Relaxed structures: Au(111) on MoO3(100) (molybdite structure)

The metal film is strained to fit the substrate, and the learned potential PET-MAD placed it. DFT then relaxed the substrate's upper half and the film's two nearest planes, with the rest of the film rigid.

The substrate's slab alone (24 Mo and 72 O atoms), relaxed in r2SCAN+rVV10:
96
Lattice="7.3532 3.9052 0 -7.3532 7.8103 0 0 0 34.2219" pbc="T T F"
O -0.921 2.086 5.5
O 2.755 2.086 5.5
O -4.598 5.991 5.5
O -0.921 5.991 5.5
O 2.755 5.991 5.5
O -0.921 9.896 5.5
Mo -0.921 2.25 7.159
Mo 2.756 2.25 7.159
Mo -4.598 6.155 7.159
Mo -0.921 6.155 7.159
Mo 2.756 6.155 7.159
Mo -0.921 10.06 7.159
O -0.921 3.985 7.38
O 2.755 3.985 7.38
O 6.432 3.985 7.38
O -4.598 7.89 7.38
O -0.921 7.89 7.38
O 2.755 7.89 7.38
O 0.917 1.951 7.696
O -2.76 5.856 7.696
O 0.917 5.856 7.696
O 4.594 5.856 7.696
O -2.759 9.761 7.696
O 0.917 9.761 7.696
O -0.921 1.953 9.528
O 2.756 1.953 9.528
O -4.597 5.858 9.528
O -0.921 5.858 9.528
O 2.756 5.858 9.528
O -0.921 9.764 9.528
O -2.759 3.826 9.838
O 0.918 3.826 9.838
O 4.594 3.826 9.838
O -6.436 7.731 9.838
O -2.759 7.731 9.838
O 0.918 7.731 9.838
Mo 0.918 1.65 10.062
Mo -2.759 5.555 10.062
Mo 0.918 5.555 10.062
Mo 4.594 5.555 10.062
Mo -2.759 9.46 10.062
Mo 0.918 9.46 10.062
O 0.919 1.818 11.723
O -2.758 5.723 11.723
O 0.919 5.723 11.723
O 4.596 5.723 11.723
O -2.758 9.628 11.723
O 0.919 9.628 11.723
O -0.919 3.765 12.491
O 2.758 3.765 12.491
O 6.434 3.765 12.491
O -4.595 7.67 12.491
O -0.918 7.67 12.491
O 2.758 7.67 12.492
Mo -0.919 3.601 14.151
Mo 2.758 3.601 14.151
Mo 6.435 3.601 14.151
Mo -4.595 7.506 14.151
Mo -0.918 7.506 14.151
Mo 2.758 7.506 14.151
O -0.919 1.869 14.375
O 2.758 1.869 14.375
O -4.595 5.774 14.375
O -0.918 5.774 14.375
O 2.758 5.774 14.375
O -0.919 9.679 14.375
O -2.757 3.9 14.687
O 0.92 3.9 14.687
O 4.596 3.9 14.687
O -6.434 7.805 14.687
O -2.757 7.805 14.687
O 0.92 7.805 14.687
O -0.918 3.893 16.522
O 2.758 3.894 16.522
O 6.435 3.893 16.522
O -4.595 7.799 16.522
O -0.918 7.799 16.522
O 2.758 7.799 16.522
O 0.92 2.023 16.837
O -2.756 5.928 16.837
O 0.92 5.928 16.837
O 4.597 5.928 16.837
O -2.756 9.833 16.837
O 0.92 9.833 16.837
Mo -2.756 4.192 17.061
Mo 0.92 4.192 17.061
Mo 4.597 4.193 17.061
Mo -6.433 8.098 17.061
Mo -2.757 8.098 17.061
Mo 0.92 8.098 17.061
O -2.756 4.029 18.718
O 0.92 4.029 18.718
O 4.597 4.029 18.718
O -6.433 7.934 18.718
O -2.756 7.935 18.718
O 0.92 7.934 18.718

The strained film alone (48 Au atoms), relaxed in r2SCAN+rVV10:
48
Lattice="7.3532 3.9052 0 -7.3532 7.8103 0 0 0 34.2219" pbc="T T F"
Au 4.48 3.656 21.444
Au -2.876 8.544 21.442
Au -0.422 1.064 21.467
Au 2.031 2.347 21.461
Au -0.424 3.98 21.467
Au 2.028 5.291 21.465
Au -2.878 5.609 21.456
Au 4.479 6.579 21.455
Au -0.427 6.895 21.469
Au -5.323 7.222 21.458
Au 2.027 8.213 21.456
Au -0.424 9.837 21.468
Au 2.803 3.82 23.846
Au 5.249 5.123 23.848
Au -4.556 5.77 23.848
Au 2.8 6.751 23.849
Au -2.107 7.078 23.849
Au -4.553 8.697 23.846
Au -2.109 10.006 23.839
Au 0.351 2.518 23.856
Au -2.102 4.146 23.855
Au 0.349 5.446 23.858
Au 0.345 8.375 23.856
Au 0.346 11.305 23.856
Au 1.122 1.037 26.213
Au 3.573 2.338 26.213
Au -1.329 2.664 26.213
Au 6.024 3.64 26.213
Au 1.122 3.966 26.213
Au -3.78 4.291 26.213
Au 3.573 5.267 26.213
Au -1.329 5.593 26.213
Au 1.122 6.895 26.213
Au -3.78 7.22 26.213
Au -1.329 8.522 26.213
Au 1.122 9.823 26.213
Au -0.512 1.145 28.58
Au 1.939 2.447 28.58
Au 4.39 3.749 28.58
Au -0.512 4.074 28.58
Au 1.939 5.376 28.58
Au -2.963 5.701 28.58
Au 4.39 6.678 28.58
Au -0.512 7.003 28.58
Au -5.414 7.328 28.58
Au 1.939 8.305 28.58
Au -2.963 8.63 28.58
Au -0.512 9.932 28.58

The substrate's slab alone (24 Mo and 72 O atoms), relaxed in r2SCAN+rVV10:
96
Lattice="7.3532 3.9052 0 -7.3532 7.8103 0 0 0 34.2219" pbc="T T F"
O -0.921 2.086 5.5
O 2.755 2.086 5.5
O -4.598 5.991 5.5
O -0.921 5.991 5.5
O 2.755 5.991 5.5
O -0.921 9.896 5.5
Mo -0.921 2.25 7.159
Mo 2.756 2.25 7.159
Mo -4.598 6.155 7.159
Mo -0.921 6.155 7.159
Mo 2.756 6.155 7.159
Mo -0.921 10.06 7.159
O -0.921 3.985 7.38
O 2.755 3.985 7.38
O 6.432 3.985 7.38
O -4.598 7.89 7.38
O -0.921 7.89 7.38
O 2.755 7.89 7.38
O 0.917 1.951 7.696
O -2.76 5.856 7.696
O 0.917 5.856 7.696
O 4.594 5.856 7.696
O -2.759 9.761 7.696
O 0.917 9.761 7.696
O -0.921 1.953 9.528
O 2.756 1.953 9.528
O -4.597 5.858 9.528
O -0.921 5.858 9.528
O 2.756 5.858 9.528
O -0.921 9.764 9.528
O -2.759 3.826 9.838
O 0.918 3.826 9.838
O 4.594 3.826 9.838
O -6.436 7.731 9.838
O -2.759 7.731 9.838
O 0.918 7.731 9.838
Mo 0.918 1.65 10.062
Mo -2.759 5.555 10.062
Mo 0.918 5.555 10.062
Mo 4.594 5.555 10.062
Mo -2.759 9.46 10.062
Mo 0.918 9.46 10.062
O 0.919 1.818 11.723
O -2.758 5.723 11.723
O 0.919 5.723 11.723
O 4.596 5.723 11.723
O -2.758 9.628 11.723
O 0.919 9.628 11.723
O -0.919 3.771 12.405
O 2.757 3.77 12.405
O 6.434 3.771 12.405
O -4.596 7.676 12.405
O -0.919 7.676 12.405
O 2.757 7.676 12.405
Mo -0.921 3.602 14.065
Mo 2.756 3.602 14.065
Mo 6.433 3.602 14.065
Mo -4.597 7.507 14.065
Mo -0.921 7.507 14.065
Mo 2.756 7.507 14.065
O -0.921 1.872 14.288
O 2.756 1.872 14.288
O -4.598 5.777 14.288
O -0.921 5.777 14.288
O 2.756 5.777 14.288
O -0.921 9.682 14.288
O -2.759 3.905 14.599
O 0.917 3.905 14.599
O 4.594 3.905 14.599
O -6.436 7.81 14.599
O -2.759 7.81 14.599
O 0.917 7.81 14.599
O -0.921 3.903 16.427
O 2.755 3.903 16.427
O 6.432 3.903 16.427
O -4.598 7.809 16.427
O -0.922 7.809 16.427
O 2.755 7.809 16.427
O 0.917 2.033 16.744
O -2.76 5.939 16.744
O 0.917 5.939 16.744
O 4.593 5.939 16.744
O -2.76 9.844 16.744
O 0.917 9.844 16.744
Mo -2.76 4.203 16.965
Mo 0.917 4.203 16.965
Mo 4.593 4.203 16.965
Mo -6.437 8.108 16.965
Mo -2.76 8.108 16.965
Mo 0.917 8.108 16.965
O -2.76 4.04 18.621
O 0.917 4.04 18.621
O 4.593 4.04 18.621
O -6.437 7.945 18.621
O -2.76 7.945 18.621
O 0.917 7.945 18.621

The strained film alone (48 Au atoms), relaxed in r2SCAN+rVV10:
48
Lattice="7.3532 3.9052 0 -7.3532 7.8103 0 0 0 34.2219" pbc="T T F"
Au -0.436 1.045 20.849
Au 2.015 2.347 20.849
Au 4.466 3.649 20.849
Au -0.436 3.974 20.849
Au 2.015 5.276 20.849
Au -2.887 5.601 20.849
Au 4.466 6.578 20.849
Au -0.436 6.903 20.849
Au -5.339 7.228 20.849
Au 2.015 8.205 20.849
Au -2.887 8.53 20.849
Au -0.436 9.832 20.849
Au 0.358 2.491 23.268
Au 2.809 3.792 23.268
Au -2.093 4.118 23.268
Au 5.26 5.094 23.268
Au 0.358 5.419 23.268
Au -4.544 5.745 23.268
Au 2.809 6.721 23.268
Au -2.093 7.047 23.268
Au 0.358 8.348 23.268
Au -4.544 8.674 23.268
Au -2.093 9.975 23.268
Au 0.358 11.277 23.268
Au 1.156 1.007 25.627
Au 3.607 2.309 25.627
Au -1.295 2.634 25.627
Au 6.058 3.611 25.627
Au 1.156 3.936 25.627
Au -3.747 4.261 25.627
Au 3.607 5.238 25.627
Au -1.295 5.563 25.627
Au 1.156 6.865 25.627
Au -3.747 7.19 25.627
Au -1.295 8.492 25.627
Au 1.156 9.794 25.627
Au -0.478 1.116 27.994
Au 1.973 2.417 27.994
Au 4.424 3.719 27.994
Au -0.478 4.045 27.994
Au 1.973 5.346 27.994
Au -2.929 5.672 27.994
Au 4.424 6.648 27.994
Au -0.478 6.973 27.994
Au -5.381 7.299 27.994
Au 1.973 8.275 27.994
Au -2.929 8.601 27.994
Au -0.478 9.902 27.994
